Relaxed crystal structures

Co3Se2S (Pmmn), relaxed in r2SCAN:
{"group": "Pmmn", "origin": 2, "cell": {"a": 11.323, "b": 3.671, "c": 5.675}, "sites": [["Co", "2a", 0.25, 0.25, 0.0366], ["Co", "4f", 0.5796, 0.25, -0.0004], ["S", "2b", 0.25, 0.75, 0.8094], ["Se", "4f", 0.0803, 0.25, 0.2653]]}

Co3Se2S (Pmmn), no spin, relaxed in r2SCAN:
{"group": "Pmmn", "origin": 2, "cell": {"a": 10.705, "b": 3.533, "c": 5.61}, "sites": [["Co", "2a", 0.25, 0.25, 0.0194], ["Co", "4f", 0.5815, 0.25, -0.0069], ["S", "2b", 0.25, 0.75, 0.804], ["Se", "4f", 0.0801, 0.25, 0.2713]]}

Co3Se2S (Cmme), relaxed in r2SCAN:
{"group": "Cmme", "cell": {"a": 5.234, "b": 15.424, "c": 5.472}, "sites": [["Co", "4a", 0.25, 0, 0], ["Co", "8j", 0.25, 0.1685, 0], ["S", "4g", 0, 0.25, 0.7859], ["Se", "8m", 0, 0.0851, 0.2623]]}

Co3TeSe2 (Pmmn), relaxed in r2SCAN:
{"group": "Pmmn", "origin": 2, "cell": {"a": 11.408, "b": 3.736, "c": 6.252}, "sites": [["Co", "2a", 0.25, 0.25, 0.9614], ["Co", "4f", 0.5901, 0.25, 0.0273], ["Te", "2b", 0.25, 0.75, 0.6752], ["Se", "4f", 0.0895, 0.25, 0.2136]]}

Co3TeSe2 (Pmmn), no spin, relaxed in r2SCAN:
{"group": "Pmmn", "origin": 2, "cell": {"a": 10.872, "b": 3.624, "c": 5.929}, "sites": [["Co", "2a", 0.25, 0.25, 0.9865], ["Co", "4f", 0.5841, 0.25, 0.0073], ["Te", "2b", 0.25, 0.75, 0.7041], ["Se", "4f", 0.0867, 0.25, 0.2295]]}
